Relaxed structures from a DFT study of gaseous Nb(NtBu)H; name: (tert-butylimido)hydridoniobium

They can include metastable forms and fragments. An ion may have rearranged or come apart. Learned potentials proposed many of the starting structures.

The neutral form of Nb(NtBu)H (4 C, 10 H, 1 N and 1 Nb atoms, triplet), relaxed in ωB97X-D3(BJ):
16
pbc="F F F"
Nb 2.73 -1.168 -0.877
C -0.894 -1.078 0.529
C 0.005 0.097 0.121
C -0.592 0.833 -1.087
C 0.191 1.064 1.298
N 1.3 -0.426 -0.256
H -0.453 -1.62 1.379
H -1.003 -1.781 -0.31
H -1.894 -0.719 0.823
H 0.066 1.66 -1.395
H -1.584 1.246 -0.84
H -0.699 0.142 -1.937
H 0.641 0.542 2.157
H -0.778 1.483 1.614
H 0.853 1.896 1.011
H 2.11 -2.171 -2.23

The cation of Nb(NtBu)H (4 C, 10 H, 1 N and 1 Nb atoms, charge +1, doublet), relaxed in ωB97X-D3(BJ):
16
pbc="F F F"
Nb 1.909 -1.696 -1.716
C 0.522 0.113 1.399
C -0.021 0.146 -0.034
C -1.402 -0.513 -0.124
C -0.036 1.569 -0.601
N 0.893 -0.653 -0.859
H 0.565 -0.918 1.779
H -0.144 0.695 2.054
H 1.527 0.56 1.452
H -2.116 0.053 0.493
H -1.367 -1.548 0.248
H -1.773 -0.515 -1.16
H -0.395 1.577 -1.641
H -0.714 2.194 -0.001
H 0.967 2.021 -0.563
H 1.588 -3.085 -0.724

The anion of Nb(NtBu)H (4 C, 10 H, 1 N and 1 Nb atoms, charge -1, quartet), relaxed in ωB97X-D3(BJ):
16
pbc="F F F"
Nb 0.528 -2.478 1.795
C 0.854 1.098 0.36
C -0.105 0 -0.141
C -1.558 0.493 0.004
C 0.185 -0.285 -1.628
N 0.072 -1.199 0.62
H 0.744 2.04 -0.21
H 1.896 0.748 0.271
H 0.66 1.301 1.426
H -1.777 0.694 1.065
H -2.251 -0.292 -0.339
H -1.741 1.415 -0.579
H -0.491 -1.076 -1.991
H 0.053 0.617 -2.254
H 1.219 -0.649 -1.74
H 1.712 -2.429 3.341
